Relaxed structures: P42/mnm MoO2(001) on Im-3m W(100)

2 cells of MoO2(001) on 5 of W(100), with [1-10] along [02-1]; the film is strained by +1.7% and +1.7% in the plane and −0.9% along its normal. The learned potential PET-MAD placed the film on the substrate, for up to three pairs of terminations. DFT then relaxed up to 6 Å on each side of the interface, with the rest of the substrate held and the rest of the film rigid, and the same atoms of each slab alone.

The interface (18 Mo, 36 O and 40 W atoms), relaxed in r2SCAN+rVV10:
94
Lattice="3.1589 6.3177 0 -6.3177 3.1589 0 0 0 38.4" pbc="T T F"
W -1.573 1.579 7.512
W -4.732 4.738 7.512
W -1.573 4.738 7.512
W 1.586 4.738 7.512
W -1.573 7.897 7.512
W -6.315 3.159 8.907
W -3.156 3.159 8.907
W 0.002 3.159 8.907
W -3.156 6.318 8.907
W 0.002 6.318 8.907
W -1.579 1.58 10.557
W -4.738 4.738 10.557
W -1.579 4.738 10.557
W 1.58 4.738 10.557
W -1.579 7.897 10.557
W 0 0 12.101
W -3.159 3.159 12.101
W 0 3.159 12.101
W -3.159 6.318 12.101
W 0 6.318 12.101
W -1.58 1.577 13.696
W -4.741 4.742 13.687
W -1.583 4.738 13.683
W 1.577 4.741 13.687
W -1.581 7.898 13.693
W -0.005 0.008 15.292
W -3.161 3.151 15.264
W -0.007 3.159 15.279
W -3.17 6.315 15.266
W -0.002 6.306 15.274
W -1.612 4.693 16.816
W -4.723 4.785 16.836
W 1.58 4.758 16.844
W -1.595 1.562 16.857
W -1.583 7.88 16.868
W -0.022 3.143 18.403
W -0.018 6.218 18.397
W 0.026 0.054 18.548
W -3.283 3.065 18.458
W -3.118 6.333 18.508
O -0.056 4.662 19.848
O -0.069 1.722 19.861
O -4.558 3.151 19.923
Mo -2.026 1.482 20.035
Mo 1.91 4.827 20.033
O -2.347 5.834 20.104
O -0.039 7.039 21.441
O -1.897 3.374 21.491
Mo -5.544 3.824 21.555
Mo -1.142 5.159 21.583
O -4.728 5.465 21.637
O -3.366 8.189 21.577
O 0.393 4.514 22.741
O -0.733 1.224 22.759
O -4.278 2.968 22.81
O -2.406 5.922 22.842
Mo -2.554 2.075 22.944
Mo -4.155 6.82 22.964
Mo -5.702 3.659 24.071
Mo -0.974 5.229 24.056
O -0.085 6.981 24.147
O -1.846 3.467 24.159
O -4.839 5.414 24.19
O -3.426 8.232 24.172
O -0.778 1.186 25.449
Mo -2.549 2.077 25.449
O -4.325 2.967 25.45
O 0.414 4.546 25.45
O -2.357 5.925 25.449
Mo -4.128 6.815 25.449
O -1.862 3.444 26.843
O -4.815 5.443 26.842
O -0.077 7.022 26.842
O -3.442 8.182 26.843
Mo -5.709 3.655 27.015
Mo -0.971 5.234 27.015
O -0.787 1.188 28.228
Mo -2.55 2.074 28.215
O -4.318 2.958 28.23
O 0.42 4.538 28.23
O -2.366 5.926 28.228
Mo -4.129 6.812 28.215
O -1.848 3.475 29.515
Mo -5.707 3.655 29.538
Mo -0.969 5.235 29.538
O -4.831 5.412 29.515
O -0.093 6.992 29.515
O -3.428 8.214 29.515
Mo -2.552 2.076 30.641
Mo -4.132 6.814 30.641
O -0.898 1.25 30.877
O -4.21 2.91 30.876
O 0.528 4.489 30.876
O -2.477 5.989 30.877

The strained slab of P42/mnm MoO2(001) alone (18 Mo and 36 O atoms), relaxed in r2SCAN+rVV10:
54
Lattice="3.1589 6.3177 0 -6.3177 3.1589 0 0 0 24" pbc="T T F"
O -0.955 1.209 6.638
O -4.258 2.86 6.637
O 0.48 4.44 6.638
O -2.534 5.947 6.639
Mo -2.607 2.034 6.839
Mo -4.187 6.772 6.839
O -1.909 3.428 7.977
Mo -5.766 3.613 8
Mo -1.027 5.192 7.999
O -4.884 5.378 7.976
O -0.146 6.957 7.977
O -3.488 8.166 7.976
O -0.835 1.146 9.276
O -4.379 2.92 9.276
O 0.359 4.5 9.276
O -2.414 5.885 9.276
Mo -2.607 2.034 9.357
Mo -4.186 6.772 9.357
Mo -5.765 3.613 10.513
Mo -1.027 5.193 10.513
O -1.91 3.424 10.634
O -4.884 5.381 10.633
O -0.145 6.961 10.633
O -3.49 8.162 10.634
O -0.835 1.143 11.96
Mo -2.606 2.033 11.96
O -4.382 2.923 11.961
O 0.357 4.503 11.961
O -2.414 5.881 11.96
Mo -4.185 6.772 11.96
O -1.919 3.4 13.354
O -4.872 5.399 13.353
O -0.134 6.979 13.353
O -3.499 8.139 13.354
Mo -5.766 3.611 13.526
Mo -1.028 5.191 13.526
O -0.844 1.145 14.739
Mo -2.607 2.03 14.726
O -4.375 2.915 14.741
O 0.363 4.494 14.741
O -2.423 5.883 14.739
Mo -4.187 6.769 14.726
O -1.905 3.432 16.026
Mo -5.764 3.612 16.049
Mo -1.026 5.191 16.049
O -4.889 5.369 16.026
O -0.15 6.948 16.026
O -3.485 8.17 16.026
Mo -2.609 2.033 17.152
Mo -4.189 6.771 17.152
O -0.955 1.207 17.388
O -4.267 2.866 17.387
O 0.471 4.446 17.387
O -2.534 5.945 17.388
